Relaxed structures: Co2HfCSi

One point defect at a time was put into Co2HfCSi: Hf-on-Co antisite; C interstitial. The perfect cell has 30 atoms. Its lattice was held, and the atoms relaxed.

Co2HfCSi (Cmcm), relaxed in r2SCAN:
{"group": "Cmcm", "cell": {"a": 3.419, "b": 10.523, "c": 6.538}, "sites": [["C", "4a", 0, 0, 0], ["Co", "8f", 0, 0.1644, 0.0552], ["Hf", "4c", 0, 0.4657, 0.25], ["Si", "4c", 0, 0.2642, 0.75]]}

Co2HfCSi (Cmcm), relaxed in PBEsol:
{"group": "Cmcm", "cell": {"a": 3.389, "b": 10.538, "c": 6.518}, "sites": [["C", "4a", 0, 0, 0], ["Co", "8f", 0, 0.1641, 0.0549], ["Hf", "4c", 0, 0.4668, 0.25], ["Si", "4c", 0, 0.2631, 0.75]]}

Co2HfCSi (Cmcm), relaxed in r2SCAN+rVV10:
{"group": "Cmcm", "cell": {"a": 3.413, "b": 10.489, "c": 6.526}, "sites": [["C", "4a", 0, 0, 0], ["Co", "8f", 0, 0.1646, 0.0553], ["Hf", "4c", 0, 0.4652, 0.25], ["Si", "4c", 0, 0.2642, 0.75]]}

A neutral Hf-on-Co antisite in Co2HfCSi (Cmcm), 30-atom cell, relaxed in r2SCAN:
30
Lattice="5.1285 -5.2617 0 -5.1285 -5.2617 0 3.419 0 -6.5384" pbc="T T T"
C 3.418 -0.029 -6.535
Co 3.334 -8.84 -6.163
Co 1.822 -3.563 -6.174
Hf 5.118 -3.433 -6.151
Si -0.009 -2.796 -4.957
Hf 6.824 -5.652 -4.907
Hf 0.012 -5.622 -4.903
Hf 3.41 -5.649 -4.931
Si 1.895 -7.977 -4.743
Si 3.236 -2.699 -4.728
Co 1.567 -3.563 -3.627
Co -1.584 -3.549 -3.57
Co 5.123 -3.433 -3.649
C 1.712 -5.286 -3.286
C -1.729 -5.245 -3.26
C 5.125 -5.156 -3.297
Co 5.056 -6.881 -2.994
Co 1.757 -6.992 -2.858
Co -1.656 -6.931 -2.852
Si 1.655 -2.334 -1.857
Hf 3.39 -4.902 -1.684
Si 0.01 -7.783 -1.607
Si 3.464 -7.779 -1.624
Hf 0.03 -4.983 -1.624
Hf -3.414 -4.863 -1.6
Co 1.727 -7.174 -0.393
Co -1.71 -7.03 -0.375
Co -0.002 -1.733 -0.397
C 1.721 -5.417 -0.052
C -1.727 -5.296 -0.007

A neutral Hf-on-Co antisite in Co2HfCSi (Cmcm), 30-atom cell, relaxed in PBEsol:
30
Lattice="5.0836 -5.269 0 -5.0836 -5.269 0 3.3891 0 -6.5182" pbc="T T T"
C 3.385 -0.024 -6.515
Co 1.809 -3.576 -6.159
Co 3.304 -8.852 -6.149
Hf 5.071 -3.446 -6.134
Hf 0.009 -5.63 -4.885
Hf 3.38 -5.641 -4.915
Hf 6.767 -5.643 -4.888
Si -0.007 -2.786 -4.947
Si 1.885 -7.974 -4.732
Si 3.2 -2.69 -4.716
Co -1.556 -3.56 -3.56
Co 1.54 -3.573 -3.61
Co 5.081 -3.432 -3.644
C 1.698 -5.296 -3.275
C 5.081 -5.154 -3.287
C -1.718 -5.257 -3.247
Co 5.002 -6.882 -2.989
Co 1.749 -7.001 -2.847
Co -1.64 -6.945 -2.839
Si 1.63 -2.341 -1.848
Hf 3.364 -4.915 -1.679
Si 0.012 -7.805 -1.603
Si 3.442 -7.808 -1.619
Hf 0.028 -5.006 -1.62
Hf -3.386 -4.88 -1.599
Co 1.718 -7.177 -0.391
Co -1.7 -7.039 -0.373
Co -0.004 -1.73 -0.386
C 1.708 -5.429 -0.052
C -1.71 -5.306 -0.007

A neutral Hf-on-Co antisite in Co2HfCSi (Cmcm), 30-atom cell, relaxed in r2SCAN+rVV10:
30
Lattice="5.1197 -5.2447 0 -5.1197 -5.2447 0 3.4131 0 -6.5259" pbc="T T T"
C 3.412 -0.029 -6.523
Co 1.818 -3.55 -6.162
Co 3.328 -8.81 -6.15
Hf 5.11 -3.422 -6.138
Hf 0.012 -5.607 -4.893
Hf 3.405 -5.632 -4.922
Hf 6.81 -5.637 -4.899
Si -0.01 -2.786 -4.947
Si 1.891 -7.95 -4.734
Si 3.232 -2.689 -4.721
Co -1.582 -3.535 -3.564
Co 1.565 -3.549 -3.623
Co 5.115 -3.419 -3.643
C 1.711 -5.269 -3.28
C -1.727 -5.229 -3.255
C 5.116 -5.138 -3.29
Co 5.047 -6.86 -2.987
Co 1.752 -6.972 -2.85
Co -1.652 -6.912 -2.845
Si 1.653 -2.328 -1.853
Hf 3.383 -4.882 -1.682
Si 0.009 -7.759 -1.603
Si 3.458 -7.755 -1.621
Hf 0.03 -4.962 -1.622
Hf -3.408 -4.844 -1.597
Co 1.724 -7.153 -0.392
Co -1.707 -7.009 -0.375
Co -0.001 -1.729 -0.397
C 1.718 -5.401 -0.052
C -1.724 -5.279 -0.007

A neutral C interstitial in Co2HfCSi (Cmcm), 30-atom cell, relaxed in r2SCAN:
31
Lattice="5.1285 -5.2617 0 -5.1285 -5.2617 0 3.419 0 -6.5384" pbc="T T T"
C 5.106 -5.245 -6.508
Co 3.43 -8.817 -6.206
Co 1.681 -3.518 -6.175
Co 5.147 -3.533 -6.131
Si 1.733 -8.018 -4.908
Hf 0.046 -5.596 -4.931
Hf 3.368 -5.565 -4.897
Hf 6.842 -5.622 -4.894
Si -0.048 -2.776 -4.93
Si 3.441 -2.776 -4.931
Co 3.392 -8.763 -3.622
Co 5.162 -3.495 -3.618
Co 1.705 -3.423 -3.591
C -1.479 -5.187 -3.299
C 1.707 -5.209 -3.276
C 4.908 -5.18 -3.282
Co -1.591 -6.925 -2.958
Co 5.008 -6.927 -2.955
C 1.708 -1.487 -3.048
Co 1.715 -6.955 -2.912
Hf -3.419 -4.958 -1.68
Si 0.045 -7.743 -1.621
Si 3.373 -7.743 -1.612
Hf 0.027 -4.895 -1.621
Hf 3.382 -4.898 -1.625
Si 1.714 -2.531 -1.507
Co -1.667 -6.995 -0.362
Co -0.037 -1.735 -0.358
Co 1.702 -6.953 -0.333
C -1.708 -5.248 -0.049
C 0.02 -0.006 -0.049

A neutral C interstitial in Co2HfCSi (Cmcm), 30-atom cell, relaxed in PBEsol:
31
Lattice="5.0836 -5.269 0 -5.0836 -5.269 0 3.3891 0 -6.5182" pbc="T T T"
C 5.063 -5.249 -6.486
Co 3.403 -8.832 -6.187
Co 1.661 -3.529 -6.153
Co 5.105 -3.535 -6.109
Si 1.723 -8.01 -4.895
Hf 0.038 -5.597 -4.92
Hf 3.343 -5.56 -4.885
Hf 6.783 -5.602 -4.886
Si -0.048 -2.769 -4.91
Si 3.407 -2.773 -4.913
Co 3.359 -8.775 -3.607
Co 5.122 -3.496 -3.606
Co 1.687 -3.437 -3.576
C -1.492 -5.193 -3.286
C 1.691 -5.213 -3.263
C 4.891 -5.183 -3.271
C 1.692 -1.517 -3.06
Co -1.575 -6.932 -2.951
Co 1.703 -6.95 -2.909
Co 4.96 -6.931 -2.947
Hf -3.389 -4.989 -1.675
Si 0.052 -7.767 -1.617
Si 3.337 -7.77 -1.606
Hf 0.024 -4.91 -1.612
Hf 3.358 -4.911 -1.615
Si 1.698 -2.547 -1.501
Co -1.647 -7.002 -0.363
Co -0.042 -1.74 -0.357
Co 1.687 -6.959 -0.329
C -1.694 -5.256 -0.047
C 0.018 -0.009 -0.044

A neutral C interstitial in Co2HfCSi (Cmcm), 30-atom cell, relaxed in r2SCAN+rVV10:
31
Lattice="5.1197 -5.2447 0 -5.1197 -5.2447 0 3.4131 0 -6.5259" pbc="T T T"
C 5.097 -5.227 -6.497
Co 3.424 -8.787 -6.193
Co 1.678 -3.505 -6.161
Co 5.139 -3.518 -6.118
Si 1.731 -7.99 -4.899
Hf 0.045 -5.583 -4.922
Hf 3.363 -5.551 -4.889
Hf 6.83 -5.605 -4.889
Si -0.048 -2.766 -4.919
Si 3.436 -2.767 -4.92
Co 3.384 -8.735 -3.616
Co 5.155 -3.483 -3.612
Co 1.702 -3.409 -3.586
C -1.478 -5.172 -3.292
C 1.704 -5.192 -3.27
C 4.9 -5.165 -3.276
C 1.705 -1.477 -3.041
Co -1.587 -6.907 -2.949
Co 1.713 -6.934 -2.905
Co 4.998 -6.909 -2.946
Hf -3.413 -4.936 -1.677
Si 0.046 -7.72 -1.618
Si 3.366 -7.72 -1.608
Hf 0.027 -4.875 -1.619
Hf 3.376 -4.877 -1.622
Si 1.711 -2.523 -1.505
Co -1.664 -6.974 -0.363
Co -0.037 -1.732 -0.359
Co 1.699 -6.933 -0.333
C -1.705 -5.23 -0.049
C 0.02 -0.007 -0.048
